Relaxed surfaces of PLi2CuSe4 (I-4)

Miller indices refer to the conventional cell with roughly a = 5.7 Å, c = 11.0 Å. A slab's termination, or an adsorbate's site, needn't be the most stable one. Unless it was free, the lattice is the bulk crystal's, which may come from another functional.

A (001) slab (3 Cu, 6 Li, 3 P and 12 Se atoms), relaxed in r2SCAN with the first 10 atoms held:
24
Lattice="5.8535 0 0 0 5.8535 0 0 0 29.6068" pbc="T T F"
Li 2.927 0 12.226
Cu 0 2.927 12.226
Se 4.266 1.684 13.517
Se 1.588 4.17 13.517
Li 0 0 14.803
P 2.927 2.927 14.803
Se 1.684 1.588 16.09
Se 4.17 4.266 16.09
Cu 2.927 0 17.381
Li 0 2.927 17.381
Se 4.517 1.17 8.282
Se 1.336 4.684 8.282
Li 0 2.927 9.315
P 0 0 9.528
Li 2.927 2.927 9.582
Se 1.233 1.338 10.917
Se 4.62 4.515 10.917
Se 4.534 1.259 18.661
Se 1.319 4.594 18.661
P 0 0 19.963
Li 2.927 2.927 19.987
Se 1.36 1.159 21.314
Se 4.493 4.694 21.314
Cu 0 2.927 21.423

A (001) slab (3 Cu, 6 Li, 3 P and 12 Se atoms), relaxed in r2SCAN with the first 8 atoms held:
24
Lattice="5.8535 0 0 0 5.8535 0 0 0 28.3156" pbc="T T F"
Se 4.266 1.684 12.226
Se 1.588 4.17 12.226
Li 0 0 13.512
P 2.927 2.927 13.512
Se 1.684 1.588 14.799
Se 4.17 4.266 14.799
Cu 2.927 0 16.09
Li 0 2.927 16.09
Se 4.44 1.078 7.082
Se 1.414 4.775 7.082
P 0 0 8.309
Li 2.927 2.927 8.296
Se 1.221 1.34 9.675
Se 4.632 4.513 9.675
Li 2.927 0 10.866
Cu 0 2.927 10.91
Se 4.531 1.24 17.401
Se 1.322 4.613 17.401
Li 2.927 2.927 18.59
P 0 0 18.725
Se 1.537 1.4 20.112
Se 4.317 4.454 20.112
Cu 0 2.927 20.482
Li 2.927 0 21.422
